Relaxed point defects in Si13Al4PC15N3 (P3)

Each is one defect in a periodic cell, named by the atoms that it adds and removes. Nearby atoms may have rearranged, and its site needn't be the most stable one. Unless it was free, the lattice is the bulk crystal's, which may come from another functional.

N in place of one Si atom (Al12C45N10P3Si38, charge -2, atomic moments summing to 0.7 μB), loosely relaxed in r2SCAN:
108
Lattice="8.0112 4.6253 0 0 9.2505 0 0 0 15.13" pbc="T T T"
Si 2.615 4.632 0.008
Si 8.001 4.641 0.002
Si 5.356 9.264 0.002
P 7.985 10.84 0.018
C 7.942 10.915 1.75
C 5.35 6.179 1.83
C 2.709 10.729 1.804
C 0.001 0.01 1.892
C 2.552 4.494 1.899
C 5.372 9.255 1.894
C 0.206 3.12 1.959
C 5.327 3.092 1.969
C 2.662 7.689 1.961
Si 0.924 1.512 2.491
Si 3.572 3.043 2.499
Si 6.232 4.601 2.49
Si 3.463 6.13 2.512
Si 0.872 7.668 2.471
Si 6.356 7.774 2.506
Si 3.589 9.189 2.485
Si 6.273 10.816 2.474
N 1.394 3.788 2.569
N 0.91 1.509 4.266
N 3.566 3.064 4.274
N 6.229 4.649 4.275
N 3.562 6.147 4.282
N 0.87 7.713 4.267
N 6.233 7.706 4.277
N 3.568 9.254 4.267
N 6.23 10.793 4.27
N 0.845 4.694 4.596
Al 1.741 3.146 4.865
Al 4.441 4.606 4.984
Al 1.752 6.172 5.009
Al 7.142 6.171 4.981
Al 4.453 7.696 4.975
Al 1.777 9.239 4.978
Al 7.122 9.272 5.012
Al 4.456 10.796 4.981
Al 7.118 12.327 4.978
C 1.778 3.066 6.932
C 4.439 4.621 6.958
C 1.784 6.189 6.993
C 7.113 6.166 6.957
C 4.443 7.701 6.953
C 1.772 9.246 6.954
C 7.08 9.249 6.995
C 4.44 10.788 6.956
C 7.111 12.329 6.96
Si 0.892 1.555 7.541
Si 3.537 3.081 7.542
Si 0.883 4.62 7.513
Si 3.552 9.248 7.548
Si 6.222 4.625 7.552
Si 3.55 6.172 7.563
Si 0.888 7.715 7.564
Si 6.221 7.712 7.564
Si 6.214 10.792 7.565
C 0.878 1.55 9.462
C 3.553 3.091 9.463
C 0.88 4.628 9.457
C 6.22 4.63 9.468
C 3.555 6.174 9.478
C 0.881 7.724 9.476
C 6.221 7.709 9.478
C 3.552 9.25 9.462
C 6.213 10.806 9.476
Si 2.662 1.551 10.057
Si 5.326 3.097 10.092
Si 2.658 4.634 10.072
Si 8.002 4.642 10.076
Si 5.333 6.173 10.078
Si 2.662 7.718 10.092
Si 8.004 7.721 10.085
Si 5.332 9.259 10.077
Si 8.002 10.802 10.059
C 2.665 1.551 11.944
C 7.999 10.813 11.941
C 5.324 3.104 12.016
C 2.656 4.641 11.979
C 8.001 4.651 11.973
C 5.332 6.18 11.967
C 2.662 7.721 12.019
C 8.003 7.728 12.016
C 5.333 9.263 11.978
Si 1.798 3.083 12.596
Si 4.429 4.669 12.618
Si 1.741 6.17 12.609
Si 7.095 6.178 12.613
Si 4.466 7.716 12.61
Si 1.768 9.291 12.599
Si 7.113 9.304 12.608
Si 4.426 10.795 12.601
Si 7.132 12.352 12.594
C 1.915 3.031 14.48
C 4.399 4.786 14.527
C 1.65 6.105 14.493
C 7.014 6.125 14.517
C 4.575 7.681 14.505
C 1.751 9.395 14.494
C 7.095 9.422 14.492
C 4.35 10.723 14.495
C 7.233 12.327 14.458
Al 0.019 3.137 15.122
Al 5.338 3.105 15.125
P 5.333 6.189 15.113
Al 2.655 7.705 15.117
P 2.676 10.788 15.095

C in place of one Al atom (Al11C46N9P3Si39, charge +1), loosely relaxed in r2SCAN:
108
Lattice="8.0112 4.6253 0 0 9.2505 0 0 0 15.13" pbc="T T T"
Si 0.021 0.014 0.011
Si 2.657 4.643 0.012
C 8.003 7.714 0.043
Si 5.341 9.239 0.012
C 8.009 7.713 1.676
C 2.665 1.544 1.828
C 0.004 6.169 1.828
C 5.339 6.177 1.829
C 2.683 4.628 1.893
C 5.334 9.267 1.892
C 8.003 13.869 1.892
C 5.34 3.088 1.965
C 2.669 7.712 1.968
Si 0.867 1.546 2.44
Si 0.895 4.608 2.441
Si 6.241 7.726 2.441
Si 3.579 3.091 2.504
Si 6.225 4.605 2.503
Si 3.543 6.181 2.503
Si 0.907 7.716 2.503
Si 3.554 9.231 2.501
Si 6.212 10.809 2.504
N 0.882 1.558 4.215
N 0.873 4.608 4.215
N 6.246 7.701 4.216
N 3.543 3.07 4.273
N 6.226 4.64 4.273
N 3.575 6.15 4.272
N 0.866 7.696 4.272
N 3.559 9.269 4.271
N 6.242 10.781 4.274
Al 1.771 3.078 4.985
Al 4.448 4.612 5.007
Al 1.776 6.156 4.985
Al 7.12 6.167 4.985
Al 4.452 7.707 4.984
Al 1.771 9.249 4.983
Al 7.12 9.241 4.985
Al 4.452 10.792 5.008
Al 7.11 12.332 5.007
C 1.772 3.07 6.952
C 4.445 4.611 6.968
C 1.773 6.152 6.954
C 7.115 6.157 6.951
C 4.447 7.697 6.953
C 1.772 9.241 6.953
C 7.116 9.238 6.951
C 4.446 10.781 6.968
C 7.113 12.323 6.968
Si 0.882 1.534 7.559
Si 3.555 3.076 7.566
Si 0.886 4.615 7.559
Si 6.226 4.618 7.566
Si 3.555 6.159 7.564
Si 0.885 7.702 7.564
Si 6.227 7.703 7.558
Si 3.556 9.242 7.564
Si 6.226 10.784 7.566
C 0.883 1.536 9.47
C 3.557 3.079 9.478
C 0.889 4.618 9.47
C 6.227 4.62 9.479
C 3.556 6.163 9.487
C 0.888 7.704 9.486
C 6.228 7.708 9.469
C 3.556 9.245 9.486
C 6.227 10.788 9.478
Si 2.662 1.545 10.075
Si 5.338 3.082 10.091
Si 2.667 4.618 10.088
Si 8.004 4.627 10.087
Si 5.345 6.169 10.075
Si 2.668 7.708 10.099
Si 8.009 7.708 10.07
Si 5.343 9.251 10.088
Si 8.007 10.783 10.076
C 2.655 1.554 11.98
C 0 3.087 11.982
C 5.34 3.087 12.023
C 2.67 4.619 12.017
C 8.002 4.634 12.018
C 5.355 6.178 11.981
C 2.669 7.712 12.034
C 5.347 9.258 12.016
C 8.009 10.779 11.981
Si 1.754 3.082 12.611
Si 4.462 4.659 12.6
Si 1.763 6.16 12.609
Si 7.127 6.202 12.611
Si 4.471 7.707 12.608
Si 7.142 9.237 12.61
Si 1.777 9.278 12.608
Si 4.421 10.795 12.599
Si 7.14 12.317 12.6
C 4.47 4.782 14.5
C 1.693 6.099 14.511
C 4.566 7.682 14.511
C 1.757 9.377 14.511
C 4.317 10.752 14.501
C 7.241 12.257 14.501
C 1.641 3.055 14.589
C 7.158 6.324 14.59
C 7.231 9.155 14.589
P 2.615 1.537 15.124
Al 5.34 3.093 15.12
P 0.041 6.133 15.124
P 5.357 6.233 15.124
Al 2.668 7.715 15.121

C in place of one P atom (Al12C46N9P2Si39, charge -1), loosely relaxed in r2SCAN:
108
Lattice="8.0112 4.6253 0 0 9.2505 0 0 0 15.13" pbc="T T T"
C 2.671 1.548 1.688
C 0 6.173 1.826
C 5.342 6.174 1.825
C 0.001 0.008 1.897
C 2.674 4.629 1.896
C 5.339 9.255 1.895
C 5.349 3.09 1.959
C 2.668 7.708 1.959
C 8.009 7.72 1.959
Si 0.902 1.558 2.446
Si 3.567 3.068 2.444
Si 3.542 9.257 2.444
Si 0.892 4.607 2.486
Si 6.233 4.609 2.484
Si 3.542 6.177 2.484
Si 0.906 7.722 2.487
Si 6.246 7.724 2.484
Si 6.211 10.803 2.487
N 0.913 1.533 4.249
N 3.54 3.061 4.248
N 3.551 9.273 4.247
N 0.889 4.641 4.271
N 6.231 4.639 4.269
N 3.572 6.155 4.27
N 0.871 7.697 4.273
N 6.214 7.699 4.27
N 6.245 10.779 4.272
Al 1.777 3.078 4.979
Al 4.445 4.609 4.977
Al 1.782 6.166 4.991
Al 7.13 6.166 4.979
Al 4.44 7.713 4.977
Al 1.779 9.246 4.978
Al 7.12 9.24 4.99
Al 4.448 10.789 4.979
Al 7.113 12.331 4.991
C 1.776 3.072 6.953
C 4.446 4.612 6.953
C 1.776 6.156 6.96
C 7.119 6.156 6.954
C 4.445 7.699 6.953
C 1.775 9.239 6.952
C 7.118 9.239 6.96
C 4.446 10.78 6.953
C 7.116 12.323 6.96
Si 0.886 1.536 7.562
Si 3.56 3.076 7.561
Si 0.888 4.615 7.564
Si 6.227 4.616 7.564
Si 3.556 6.161 7.563
Si 0.889 7.704 7.564
Si 6.23 7.702 7.563
Si 3.556 9.241 7.561
Si 6.225 10.786 7.564
C 0.886 1.541 9.471
C 3.563 3.08 9.47
C 0.889 4.617 9.474
C 6.229 4.617 9.477
C 3.555 6.164 9.476
C 0.891 7.708 9.474
C 6.232 7.707 9.476
C 3.557 9.242 9.469
C 6.225 10.789 9.473
Si 0.003 0.002 10.093
Si 0.003 3.083 10.109
Si 2.67 4.62 10.093
Si 5.34 6.166 10.077
Si 2.667 7.711 10.108
Si 5.336 9.252 10.093
Si 2.67 10.791 10.075
Si 8.01 10.791 10.074
Si 5.339 12.33 10.109
C 2.672 1.545 11.942
C 0.007 0.008 11.996
C 0.008 3.09 12.04
C 2.671 4.621 11.996
C 0.001 6.17 11.955
C 5.342 6.171 11.96
C 2.666 7.716 12.039
C 5.333 9.259 11.995
C 5.342 12.333 12.04
Si 4.451 4.656 12.614
Si 1.761 6.152 12.612
Si 7.102 6.162 12.615
Si 4.473 7.704 12.615
Si 7.113 9.287 12.612
Si 7.153 12.332 12.612
Si 1.826 3.051 12.655
Si 1.793 9.312 12.653
Si 4.399 10.784 12.654
C 4.438 4.772 14.509
C 1.68 6.064 14.509
C 7.017 6.101 14.509
C 4.579 7.665 14.509
C 7.074 9.41 14.509
C 7.279 12.311 14.509
C 1.984 2.918 14.554
C 1.835 9.517 14.554
C 4.208 10.729 14.553
Si 0.057 0.043 15.126
C 2.667 1.551 15.091
Al 0.036 3.083 15.099
Si 2.683 4.57 15.125
P 0.001 6.176 15.095
P 5.342 6.178 15.097
Al 2.661 7.748 15.099
Si 5.289 9.287 15.124
Al 5.317 12.317 15.099

Al in place of one N atom (Al13C45N8P3Si39, charge +2), loosely relaxed in r2SCAN:
108
Lattice="8.0112 4.6253 0 0 9.2505 0 0 0 15.13" pbc="T T T"
C 2.63 1.638 1.708
C 0.004 6.187 1.821
C 5.341 6.189 1.809
C 5.315 9.283 1.849
C 0.001 0.015 1.878
C 2.667 4.66 1.876
C 5.339 3.102 1.951
C 7.991 7.726 1.983
C 2.675 7.752 2.023
Si 6.201 7.758 2.45
Si 3.502 9.402 2.409
Si 6.202 10.798 2.422
Si 0.868 1.553 2.477
Si 3.56 3.119 2.454
Si 0.893 4.619 2.486
Si 6.231 4.62 2.45
Si 3.555 6.188 2.494
Si 0.892 7.743 2.48
N 3.529 3.03 4.249
N 6.126 7.757 4.237
N 6.197 10.691 4.212
N 0.89 1.444 4.32
N 0.895 4.635 4.275
N 6.255 4.623 4.273
N 3.598 6.065 4.267
N 0.866 7.746 4.315
Al 2.378 9.076 4.637
Al 7.003 6.295 4.853
Al 4.419 10.716 4.905
Al 7.005 12.186 4.858
Al 1.774 3.049 4.991
Al 4.445 4.555 4.989
Al 1.821 6.158 5.002
Al 7.127 9.217 4.969
Al 4.395 7.622 5.098
Al 0.295 9.256 5.914
C 7.236 6.084 6.879
C 7.191 9.218 6.932
C 4.514 10.759 6.907
C 7.232 12.37 6.869
C 1.846 3.07 6.958
C 4.506 4.577 6.952
C 1.86 6.126 6.967
C 4.56 7.615 7.03
C 1.868 9.225 6.958
Si 3.672 9.199 7.548
Si 6.294 10.76 7.521
Si 3.624 3.052 7.561
Si 0.955 4.602 7.571
Si 6.234 4.6 7.597
Si 3.635 6.118 7.599
Si 1.027 7.62 7.643
Si 6.316 7.683 7.569
Si 1.017 1.593 7.652
C 3.617 9.238 9.447
C 6.292 10.801 9.423
C 0.944 1.538 9.493
C 3.618 3.069 9.457
C 0.943 4.613 9.464
C 6.289 4.614 9.461
C 3.613 6.147 9.48
C 0.951 7.698 9.488
C 6.315 7.687 9.455
Si 0.056 3.09 10.114
Si 2.722 4.616 10.084
Si 0.052 6.153 10.074
Si 5.394 6.166 10.073
Si 2.74 7.7 10.102
Si 0.052 9.247 10.09
Si 5.404 9.245 10.054
Si 2.738 10.785 10.078
Si 5.389 12.328 10.089
C 0.036 6.177 11.946
C 5.383 6.178 11.944
C 2.707 10.805 11.945
C 0.035 3.095 12.015
C 2.708 4.64 11.969
C 2.711 7.722 12.009
C 0.035 9.261 11.973
C 5.383 9.263 11.956
C 5.381 12.346 12.003
Si 1.833 3.101 12.578
Si 4.482 4.667 12.586
Si 1.797 6.173 12.593
Si 7.137 6.169 12.596
Si 4.51 7.712 12.584
Si 1.813 9.29 12.588
Si 7.155 9.292 12.593
Si 4.466 10.796 12.578
Si 7.18 12.336 12.591
C 1.911 3.089 14.454
C 4.444 4.789 14.486
C 1.697 6.128 14.499
C 7.034 6.111 14.495
C 4.595 7.685 14.487
C 1.774 9.423 14.482
C 7.112 9.417 14.497
C 4.353 10.746 14.47
C 7.27 12.31 14.491
P 2.661 1.606 15.03
Si 0.02 0.025 15.099
Al 0.012 3.108 15.099
Al 5.352 3.109 15.076
Si 2.684 4.659 15.102
P 0.018 6.196 15.076
P 5.353 6.192 15.072
Al 2.69 7.752 15.112
Si 5.342 9.282 15.085

Al in place of one N atom (Al13C45N8P3Si39, charge +4), loosely relaxed in r2SCAN:
108
Lattice="8.0112 4.6253 0 0 9.2505 0 0 0 15.13" pbc="T T T"
C 2.663 1.567 1.77
C 5.335 6.188 1.802
C 8.007 10.813 1.813
C 5.336 3.105 1.948
C 2.666 4.642 1.893
C 8.008 4.645 1.875
C 5.354 9.271 1.887
C 2.664 7.721 1.97
C 8.006 7.723 1.967
Si 3.559 9.254 2.276
Si 0.887 1.559 2.419
Si 3.567 3.09 2.417
Si 6.223 4.63 2.437
Si 0.881 4.628 2.477
Si 3.557 6.179 2.457
Si 0.881 7.733 2.465
Si 6.24 7.716 2.456
Si 6.221 10.83 2.464
N 0.989 1.522 4.214
N 3.506 2.994 4.215
N 0.884 4.648 4.268
N 6.207 4.682 4.271
N 3.601 6.199 4.294
N 0.869 7.708 4.26
N 6.158 7.694 4.292
N 6.233 10.787 4.26
Al 4.367 4.489 4.826
Al 7.275 6.184 4.816
Al 4.27 8.001 4.779
Al 1.763 3.099 4.971
Al 1.765 6.175 4.995
Al 1.694 9.231 5.015
Al 7.118 9.26 4.993
Al 4.491 10.838 5.004
Al 7.103 12.345 4.992
Al 5.278 6.258 6.123
C 1.751 3.118 6.931
C 4.441 4.691 6.894
C 7.057 6.202 6.89
C 4.413 7.745 6.913
C 7.103 12.344 6.95
C 1.726 6.194 6.952
C 1.75 9.273 6.953
C 7.109 9.296 6.952
C 4.43 10.82 6.951
Si 0.879 1.589 7.555
Si 3.519 3.108 7.556
Si 6.26 4.563 7.643
Si 0.866 4.653 7.58
Si 0.86 7.731 7.586
Si 3.521 9.306 7.575
Si 6.215 10.822 7.583
Si 3.402 6.209 7.662
Si 6.265 7.85 7.657
C 0.851 1.576 9.437
C 3.55 3.13 9.44
C 0.868 4.651 9.464
C 6.21 4.653 9.479
C 3.533 6.204 9.491
C 0.871 7.744 9.466
C 6.212 7.746 9.486
C 3.544 9.273 9.451
C 6.206 10.826 9.465
Si 2.648 1.58 10.05
Si 5.32 3.11 10.106
Si 2.641 4.652 10.094
Si 7.999 4.658 10.091
Si 5.322 6.201 10.082
Si 8.002 7.746 10.109
Si 2.641 7.754 10.112
Si 5.318 9.297 10.096
Si 7.993 10.825 10.075
C 2.655 1.578 11.928
C 5.326 6.2 11.945
C 7.998 10.825 11.945
C 5.326 3.118 12.012
C 2.656 4.658 11.976
C 7.996 4.66 11.972
C 2.656 7.743 12.016
C 7.998 7.74 12.014
C 5.326 9.285 11.976
Si 1.79 3.109 12.583
Si 4.435 4.686 12.588
Si 1.745 6.187 12.589
Si 7.087 6.188 12.587
Si 4.462 7.733 12.584
Si 1.762 9.312 12.576
Si 7.108 9.312 12.585
Si 4.418 10.815 12.578
Si 7.134 12.356 12.586
C 1.901 3.069 14.491
C 4.418 4.796 14.488
C 1.667 6.115 14.497
C 7.007 6.116 14.488
C 4.576 7.691 14.488
C 1.748 9.42 14.478
C 7.097 9.419 14.493
C 4.338 10.741 14.48
C 7.245 12.314 14.487
P 2.661 1.573 15.027
Al 2.661 7.737 15.041
Al 5.335 3.115 15.065
Si 2.668 4.657 15.099
Si 8.002 4.652 15.086
P 5.333 6.196 15.06
Al 7.997 7.735 15.079
Si 5.342 9.279 15.066
P 8.003 10.826 15.073

Al in place of one N atom (Al13C45N8P3Si39, charge -2), relaxed in r2SCAN:
108
Lattice="8.0112 4.6253 0 0 9.2505 0 0 0 15.13" pbc="T T T"
Si 0.01 0.007 -0.001
C 2.65 1.578 1.708
C 0.001 6.159 1.804
C 5.343 6.166 1.814
C 2.635 7.637 1.846
C 5.411 9.245 1.787
C 0.009 3.079 1.945
C 2.67 4.612 1.876
C 0.004 9.248 1.888
C 5.343 12.331 1.964
Si 3.557 9.223 2.205
Si 0.888 1.54 2.5
Si 3.574 3.07 2.498
Si 0.892 4.597 2.499
Si 6.233 4.602 2.497
Si 3.54 6.172 2.484
Si 0.915 7.707 2.484
Si 6.247 7.717 2.495
Si 6.213 10.785 2.493
N 3.582 6.048 4.248
N 0.787 7.644 4.248
N 0.82 1.576 4.27
N 3.533 3.165 4.269
N 0.891 4.635 4.277
N 6.233 4.635 4.28
N 6.304 7.64 4.263
Al 3.565 9.268 4.346
N 6.341 10.817 4.26
Al 1.783 3.056 4.991
Al 4.446 4.605 4.995
Al 1.802 6.19 4.976
Al 7.128 6.161 5
Al 7.094 9.232 4.985
Al 7.116 12.322 4.993
Al 4.586 7.451 5.091
Al 1.49 9.226 5.103
Al 4.614 11.047 5.121
C 1.779 3.068 6.976
C 4.448 4.614 6.974
C 1.78 6.164 6.966
C 7.115 6.155 6.977
C 7.111 9.24 6.972
C 7.116 12.323 6.974
C 4.478 7.646 7.051
C 1.712 9.242 7.061
C 4.475 10.833 7.069
Si 3.556 9.241 7.506
Si 0.873 1.542 7.597
Si 3.561 3.094 7.599
Si 0.888 4.619 7.553
Si 6.227 4.615 7.57
Si 3.558 6.152 7.592
Si 0.878 7.699 7.595
Si 6.238 7.697 7.594
Si 6.239 10.795 7.599
C 0.881 1.553 9.498
C 3.555 3.095 9.5
C 0.889 4.623 9.474
C 6.229 4.62 9.477
C 3.552 6.161 9.494
C 0.888 7.699 9.496
C 6.243 7.71 9.495
C 3.559 9.246 9.458
C 6.24 10.792 9.5
Si 0 0.002 10.083
Si 0.002 3.092 10.105
Si 5.341 3.086 10.099
Si 2.666 4.631 10.091
Si 0.004 6.166 10.08
Si 5.341 6.169 10.071
Si 2.672 7.715 10.091
Si 5.337 9.253 10.077
Si 2.672 10.791 10.065
C 2.673 1.55 11.945
C 0.003 6.176 11.948
C 0.001 3.092 12.015
C 5.345 3.093 12.021
C 2.673 4.637 11.975
C 8.01 4.633 11.98
C 5.345 6.171 11.953
C 2.673 7.716 12.017
C 5.343 9.259 11.975
Si 1.804 3.093 12.583
Si 4.449 4.661 12.603
Si 1.758 6.157 12.592
Si 7.104 6.164 12.604
Si 4.48 7.707 12.594
Si 1.778 9.289 12.592
Si 7.13 9.289 12.587
Si 4.433 10.79 12.594
Si 7.149 12.332 12.603
C 1.906 3.067 14.447
C 4.43 4.773 14.497
C 1.672 6.08 14.463
C 7.022 6.095 14.497
C 4.592 7.67 14.479
C 1.755 9.409 14.475
C 7.121 9.401 14.453
C 4.351 10.73 14.474
C 7.258 12.294 14.497
P 2.657 1.585 15.049
Al 0.006 3.1 15.106
Al 5.342 3.089 15.116
Si 2.668 4.635 15.12
P 0.009 6.169 15.085
P 5.343 6.18 15.096
Al 2.661 7.7 15.053
Si 5.377 9.261 15.082

Al in place of one N atom (Al13C45N8P3Si39, charge +3, atomic moments summing to 0.4 μB), loosely relaxed in r2SCAN:
108
Lattice="8.0112 4.6253 0 0 9.2505 0 0 0 15.13" pbc="T T T"
C 2.679 1.574 1.754
C 0.021 6.193 1.807
C 5.343 6.189 1.805
C 5.403 9.272 1.835
C 0.009 0.019 1.88
C 5.348 3.104 1.948
C 2.674 4.655 1.891
C 0.008 3.089 1.981
C 2.697 7.753 2.011
Si 0.912 1.55 2.432
Si 3.571 3.095 2.41
Si 6.231 4.629 2.441
Si 3.632 9.308 2.372
Si 0.89 4.626 2.481
Si 3.566 6.191 2.473
Si 0.903 7.736 2.481
Si 6.243 7.721 2.466
Si 6.241 10.821 2.454
N 1.009 1.484 4.226
N 3.496 2.992 4.202
N 6.233 10.774 4.248
N 0.88 4.638 4.272
N 6.207 4.673 4.273
N 3.61 6.167 4.307
N 0.825 7.684 4.262
N 6.128 7.681 4.303
Al 4.369 4.461 4.829
Al 7.288 6.165 4.821
Al 4.143 8.035 4.781
Al 4.451 10.774 4.921
Al 1.76 3.082 4.966
Al 1.762 6.178 4.996
Al 7.101 9.246 4.986
Al 7.086 12.325 4.989
Al 1.734 9.163 5.054
Al 5.258 6.291 6.051
C 1.738 3.115 6.929
C 4.439 4.698 6.882
C 7.036 6.204 6.885
C 4.411 7.739 6.934
C 4.41 10.81 6.91
C 1.72 6.197 6.959
C 1.704 9.28 6.992
C 7.097 9.291 6.95
C 7.085 12.341 6.95
Si 3.515 3.105 7.533
Si 0.858 1.588 7.563
Si 6.244 4.573 7.627
Si 0.855 4.652 7.574
Si 0.842 7.735 7.593
Si 3.497 9.303 7.561
Si 6.193 10.817 7.564
Si 3.409 6.214 7.654
Si 6.245 7.843 7.655
C 0.841 1.585 9.448
C 3.546 3.13 9.426
C 3.536 9.277 9.447
C 0.864 4.654 9.463
C 6.205 4.657 9.472
C 3.528 6.203 9.488
C 0.862 7.742 9.473
C 6.208 7.747 9.489
C 6.197 10.826 9.456
Si 2.643 1.583 10.046
Si 5.316 3.112 10.097
Si 2.639 4.654 10.089
Si 7.993 4.661 10.091
Si 5.318 6.203 10.082
Si 2.637 7.755 10.108
Si 7.996 7.751 10.111
Si 5.31 9.299 10.091
Si 7.985 10.826 10.072
C 2.656 1.582 11.927
C 5.328 6.203 11.946
C 8 10.828 11.942
C 5.328 3.122 12.005
C 2.657 4.661 11.973
C 7.997 4.664 11.974
C 2.659 7.749 12.011
C 7.999 7.745 12.014
C 5.328 9.287 11.973
Si 1.792 3.114 12.587
Si 4.436 4.688 12.588
Si 1.75 6.196 12.591
Si 7.09 6.193 12.592
Si 4.463 7.737 12.589
Si 1.766 9.315 12.583
Si 7.114 9.316 12.585
Si 4.421 10.818 12.578
Si 7.136 12.358 12.587
C 1.909 3.075 14.487
C 4.427 4.798 14.488
C 1.683 6.131 14.498
C 7.015 6.119 14.492
C 4.584 7.695 14.489
C 1.758 9.424 14.483
C 7.117 9.422 14.479
C 4.35 10.744 14.474
C 7.254 12.318 14.487
P 2.673 1.579 15.038
Si 0.001 0.03 15.095
Al 5.344 3.115 15.069
Si 2.675 4.665 15.101
P 0.006 6.203 15.07
P 5.34 6.2 15.066
Al 8.008 7.738 15.091
Al 2.679 7.753 15.089
Si 5.365 9.282 15.068

Al in place of one N atom (Al13C45N8P3Si39, charge +1, atomic moments summing to 0.4 μB), loosely relaxed in r2SCAN:
108
Lattice="8.0112 4.6253 0 0 9.2505 0 0 0 15.13" pbc="T T T"
C 2.632 1.603 1.714
C 5.332 6.176 1.806
C 7.988 10.791 1.831
C 2.657 4.629 1.871
C 8.009 4.627 1.878
C 2.636 7.668 1.908
C 5.278 9.258 1.863
C 5.334 3.09 1.951
C 7.985 7.711 1.985
Si 6.228 4.611 2.45
Si 3.426 9.29 2.415
Si 6.168 10.776 2.443
Si 0.872 1.534 2.488
Si 3.557 3.097 2.462
Si 0.885 4.606 2.492
Si 3.532 6.171 2.47
Si 0.893 7.726 2.484
Si 6.193 7.748 2.453
N 3.546 3.08 4.245
N 3.596 6.094 4.248
N 6.133 7.761 4.237
N 6.162 10.698 4.233
N 0.864 1.463 4.325
N 0.895 4.642 4.281
N 6.249 4.634 4.269
N 0.846 7.759 4.314
Al 2.497 9.229 4.636
Al 6.998 6.301 4.862
Al 6.991 12.19 4.857
Al 1.794 3.043 4.993
Al 4.442 4.592 4.978
Al 1.821 6.195 4.987
Al 7.12 9.231 4.969
Al 4.384 10.76 5.022
Al 4.385 7.678 5.059
Al 0.351 9.244 5.842
C 4.514 4.601 6.95
C 7.251 6.086 6.874
C 7.199 9.231 6.939
C 7.248 12.384 6.869
C 1.861 3.078 6.965
C 1.868 6.139 6.963
C 4.567 7.636 7.011
C 1.874 9.233 6.972
C 4.56 10.81 6.987
Si 3.687 9.231 7.531
Si 6.321 10.785 7.547
Si 1.025 1.59 7.641
Si 3.642 3.075 7.579
Si 0.966 4.611 7.566
Si 6.251 4.61 7.583
Si 3.645 6.141 7.587
Si 1.035 7.635 7.64
Si 6.323 7.691 7.557
C 6.318 7.691 9.45
C 3.624 9.241 9.444
C 6.312 10.804 9.445
C 0.948 1.542 9.491
C 3.623 3.085 9.473
C 0.949 4.618 9.466
C 6.294 4.617 9.456
C 3.618 6.156 9.476
C 0.956 7.701 9.491
Si 0.06 3.092 10.108
Si 2.727 4.625 10.086
Si 0.062 6.157 10.082
Si 5.399 6.168 10.067
Si 2.744 7.707 10.1
Si 0.056 9.249 10.087
Si 5.41 9.25 10.053
Si 2.745 10.789 10.071
Si 5.398 12.332 10.092
C 5.384 6.173 11.941
C 2.709 10.801 11.939
C 0.035 3.093 12.012
C 2.707 4.635 11.969
C 0.036 6.172 11.95
C 2.711 7.717 12.009
C 0.035 9.257 11.971
C 5.383 9.258 11.954
C 5.383 12.343 12.006
Si 1.833 3.093 12.58
Si 4.481 4.663 12.589
Si 1.792 6.161 12.592
Si 7.137 6.165 12.597
Si 4.511 7.707 12.584
Si 1.813 9.288 12.586
Si 7.151 9.286 12.599
Si 4.466 10.79 12.582
Si 7.181 12.331 12.595
C 1.906 3.072 14.452
C 4.438 4.779 14.486
C 1.678 6.095 14.479
C 7.031 6.1 14.493
C 4.591 7.672 14.479
C 1.769 9.411 14.474
C 7.098 9.404 14.501
C 4.351 10.735 14.471
C 7.266 12.299 14.492
P 2.659 1.59 15.038
Si 0.019 0.013 15.106
Al 0.007 3.098 15.108
Al 5.348 3.097 15.085
Si 2.674 4.642 15.103
P 0.008 6.18 15.085
P 5.349 6.182 15.075
Al 2.672 7.715 15.075
Si 5.326 9.266 15.102
